Relaxed crystal structures

GaBS2 (P63mc), relaxed in r2SCAN+rVV10:
{"group": "P6_3mc", "cell": {"a": 3.28, "c": 14.791}, "sites": [["B", "2b", "1/3", "2/3", 0.18], ["Ga", "2b", "1/3", "2/3", 0.3209], ["S", "2b", "1/3", "2/3", 0.6264], ["S", "2b", "1/3", "2/3", 0.9031]]}

GaS (C2/m), relaxed in r2SCAN+rVV10:
{"group": "C2/m", "cell": {"a": 16.001, "b": 3.58, "c": 9.395, "beta": 103.98}, "sites": [["Ga", "4i", 0.0686, 0, 0.0905], ["Ga", "4i", 0.7497, 0, 0.2993], ["Ga", "4i", 0.6369, 0, 0.4285], ["S", "4i", 0.6583, 0, 0.064], ["S", "4i", 0.0473, 0, 0.3321], ["S", "4i", 0.3448, 0, 0.3185]]}

CoGaS3 (P-3m1), relaxed in r2SCAN+rVV10:
{"group": "P-3m1", "cell": {"a": 3.475, "c": 16.879}, "sites": [["Co", "2c", 0, 0, 0.3536], ["Ga", "2d", "1/3", "2/3", 0.8397], ["S", "2d", "1/3", "2/3", 0.0953], ["S", "2d", "1/3", "2/3", 0.7084], ["S", "2d", "1/3", "2/3", 0.422]]}

CoGaS3 (P321), relaxed in r2SCAN+rVV10:
{"group": "P321", "cell": {"a": 9.176, "c": 17.694}, "sites": [["Co", "2c", 0, 0, 0.3444], ["Co", "6g", 0.1426, 0.4288, 0.345], ["Co", "6g", 0.8577, 0.5713, 0.3445], ["Ga", "2d", "1/3", "2/3", 0.1609], ["Ga", "6g", 0.477, 0.0956, 0.1602], ["Ga", "6g", 0.1902, 0.2388, 0.1608], ["S", "2d", "1/3", "2/3", 0.9027], ["S", "6g", 0.8104, 0.7616, 0.0988], ["S", "6g", 0.5234, 0.9039, 0.0981], ["S", "2d", "1/3", "2/3", 0.2864], ["S", "6g", 0.4761, 0.0956, 0.2855], ["S", "6g", 0.1905, 0.2389, 0.286], ["S", "2d", "1/3", "2/3", 0.5892], ["S", "6g", 0.8109, 0.7605, 0.41], ["S", "6g", 0.5239, 0.9044, 0.411]]}
